Relaxed structures from a DFT study of one Sr atom on free-standing graphene with a trivacancy

They can include metastable forms and reference structures, such as a clean host or a free molecule. Learned potentials proposed many of the starting structures, and made any amorphous part.

A slab (C69Sr), relaxed in r2SCAN+rVV10:
70
Lattice="14.7285 0 0 -7.3642 12.7552 0 0 0 14" pbc="T T F"
C -1.233 3.64 6.112
C 1.231 3.641 6.115
C 3.667 3.635 6.143
C 11.059 3.634 6.136
C 6.137 3.687 6.15
C 8.589 3.686 6.147
C -0.002 4.346 6.11
C -2.457 4.364 6.114
C 2.454 4.364 6.12
C 4.9 4.384 6.142
C 7.363 4.414 6.141
C 9.826 4.385 6.137
C -2.467 5.791 6.117
C -0.001 5.772 6.116
C 2.464 5.792 6.122
C 4.919 5.831 6.132
C 9.806 5.831 6.127
C 7.363 5.858 6.127
C -3.693 6.528 6.126
C -1.228 6.485 6.122
C 1.225 6.485 6.124
C 3.69 6.528 6.13
C 6.149 6.589 6.126
C 8.577 6.589 6.123
C -1.225 7.903 6.142
C 1.222 7.903 6.143
C -3.694 7.957 6.138
C 3.691 7.957 6.142
C 6.16 8.055 6.121
C 8.565 8.055 6.119
C -4.917 8.716 6.138
C 4.913 8.716 6.141
C 7.362 8.863 6.112
C 7.362 10.468 6.091
C -5.982 11.081 6.145
C 5.978 11.082 6.143
C 4.904 0.118 6.192
C 7.363 0.129 6.183
C 9.822 0.118 6.189
C 2.389 1.402 6.168
C 12.338 1.401 6.163
C -0.001 1.507 6.243
C 4.899 1.529 6.175
C 9.827 1.529 6.17
C 7.363 1.552 6.172
C -1.199 2.206 6.164
C 1.197 2.206 6.168
C 3.641 2.178 6.164
C 11.085 2.178 6.158
C 6.131 2.261 6.165
C 8.595 2.261 6.162
C -2.447 8.621 6.151
C -0.002 8.613 6.153
C 2.443 8.621 6.153
C -2.428 10.032 6.171
C -0.002 10.036 6.173
C 2.424 10.032 6.171
C -4.891 10.141 6.158
C 4.888 10.142 6.158
C -3.624 10.739 6.175
C 3.621 10.739 6.174
C -1.213 10.75 6.181
C 1.21 10.75 6.18
C -3.679 12.139 6.191
C 3.677 12.139 6.188
C -1.226 12.167 6.188
C 1.223 12.167 6.186
C -4.982 12.674 6.168
C 4.981 12.673 6.165
Sr 7.363 12.535 7.909
